Relaxed structures: P63/mmc Nb2GaC(0001) on Fm-3m TaC(100)

6 cells of Nb2GaC(0001) on 5 of TaC(100), with [11-20] along [011]; the film is strained by +0.8% and −3.0% in the plane and +1.1% along its normal. The learned potential PET-MAD placed the film on the substrate, for up to three pairs of terminations. DFT then relaxed up to 6 Å on each side of the interface, with the rest of the substrate held and the rest of the film rigid, and the same atoms of each slab alone.

The interface (42 C, 12 Ga, 24 Nb and 30 Ta atoms), relaxed in r2SCAN+rVV10:
108
Lattice="3.1504 0 0 0 15.7519 0 0 0 38.4" pbc="T T F"
C 0.004 0.003 6.718
C 0.004 3.153 6.718
C 0.004 6.303 6.718
C 0.004 9.454 6.718
C 0.004 12.604 6.718
Ta 1.579 1.579 6.94
Ta 1.579 4.73 6.94
Ta 1.579 7.88 6.94
Ta 1.579 11.03 6.94
Ta 1.579 14.181 6.94
C 1.576 1.576 8.998
C 1.576 4.726 8.998
C 1.576 7.876 8.998
C 1.576 11.027 8.998
C 1.576 14.177 8.998
Ta 0 0 9.077
Ta 0 3.15 9.077
Ta 0 6.301 9.077
Ta 0 9.451 9.077
Ta 0 12.601 9.077
C 0 0 11.249
Ta 1.575 1.575 11.249
C 0 3.15 11.249
Ta 1.575 4.726 11.249
C 0 6.301 11.249
Ta 1.575 7.876 11.249
C 0 9.451 11.249
Ta 1.575 11.026 11.249
C 0 12.602 11.249
Ta 1.575 14.177 11.249
C 1.575 7.872 13.441
C 1.575 14.18 13.446
Ta 0 0.006 13.499
C 1.575 1.585 13.508
Ta 0 3.15 13.541
C 1.575 4.716 13.508
Ta 0 6.293 13.492
Ta 0 9.449 13.464
C 1.575 11.029 13.455
Ta 0 12.61 13.466
Ta 1.575 7.884 15.646
C 0 9.455 15.623
C 0 12.597 15.637
C 0 0.004 15.675
Ta 1.575 1.593 15.741
Ta 1.575 4.707 15.73
C 0 6.3 15.67
Ta 1.575 11.025 15.668
Ta 1.575 14.17 15.655
C 0 3.149 15.768
Ta 0 9.459 17.723
Ta 0 6.423 17.781
Ta 0 12.584 17.753
Ta 0 15.636 17.782
Ta 0 3.156 17.949
C 1.575 7.94 17.922
C 1.575 14.111 17.924
C 1.575 11.012 18.223
C 1.575 1.509 18.492
C 1.575 4.796 18.598
Nb 1.575 8.266 20.148
Nb 0 11.003 20.186
Nb 1.575 13.795 20.157
Nb 0 5.523 20.321
Nb 0 0.719 20.361
Nb 1.575 3.132 20.386
C 0 9.2 21.422
C 1.575 11.924 21.38
C 1.575 6.58 21.477
C 0 14.553 21.48
C 1.575 1.39 21.68
C 0 3.96 21.69
Nb 1.575 10.095 22.646
Nb 0 12.734 22.648
Nb 0 7.475 22.702
Nb 1.575 4.885 22.843
Nb 1.575 15.339 22.771
Nb 0 2.231 22.872
Ga 3.149 0.458 24.947
Ga 1.574 3.084 24.947
Ga 3.149 5.709 24.947
Ga 1.574 8.334 24.947
Ga 3.149 10.959 24.947
Ga 1.574 13.585 24.947
Nb 0.001 2.227 27.127
Nb 1.576 4.852 27.127
Nb 0.001 7.478 27.127
Nb 1.576 10.103 27.127
Nb 0.001 12.728 27.127
Nb 1.576 15.354 27.127
C 1.574 1.361 28.372
C 3.15 3.987 28.372
C 1.574 6.612 28.372
C 3.15 9.237 28.372
C 1.574 11.863 28.372
C 3.15 14.488 28.372
Nb 0.001 0.497 29.61
Nb 1.577 3.122 29.61
Nb 0.001 5.747 29.61
Nb 1.577 8.373 29.61
Nb 0.001 10.998 29.61
Nb 1.577 13.623 29.61
Ga 0.003 2.259 31.732
Ga 1.578 4.884 31.732
Ga 0.003 7.51 31.732
Ga 1.578 10.135 31.732
Ga 0.003 12.76 31.732
Ga 1.578 15.386 31.732

The strained slab of P63/mmc Nb2GaC(0001) alone (12 C, 12 Ga and 24 Nb atoms), relaxed in r2SCAN+rVV10:
48
Lattice="3.1504 0 0 0 15.7519 0 0 0 25.6" pbc="T T F"
Nb 3.147 0.519 7.073
Nb 1.572 3.144 7.073
Nb 3.147 5.769 7.073
Nb 1.572 8.395 7.073
Nb 3.147 11.02 7.073
Nb 1.572 13.645 7.073
C 1.572 1.381 8.247
C 3.147 4.006 8.247
C 1.572 6.631 8.247
C 3.147 9.257 8.247
C 1.572 11.882 8.247
C 3.147 14.507 8.247
Nb 3.147 2.247 9.511
Nb 1.572 4.872 9.511
Nb 3.147 7.498 9.511
Nb 1.572 10.123 9.511
Nb 3.147 12.748 9.511
Nb 1.572 15.374 9.511
Ga 3.146 0.47 11.705
Ga 1.57 3.095 11.705
Ga 3.146 5.721 11.705
Ga 1.57 8.346 11.705
Ga 3.146 10.971 11.705
Ga 1.57 13.597 11.705
Nb 3.147 2.239 13.886
Nb 1.572 4.864 13.886
Nb 3.147 7.489 13.886
Nb 1.572 10.115 13.886
Nb 3.147 12.74 13.886
Nb 1.572 15.365 13.886
C 1.571 1.373 15.131
C 3.146 3.999 15.131
C 1.571 6.624 15.131
C 3.146 9.249 15.131
C 1.571 11.875 15.131
C 3.146 14.5 15.131
Nb 3.148 0.509 16.369
Nb 1.573 3.134 16.369
Nb 3.148 5.759 16.369
Nb 1.573 8.384 16.369
Nb 3.148 11.01 16.369
Nb 1.573 13.635 16.369
Ga 3.15 2.271 18.491
Ga 1.575 4.896 18.491
Ga 3.15 7.521 18.491
Ga 1.575 10.147 18.491
Ga 3.15 12.772 18.491
Ga 1.575 15.397 18.491
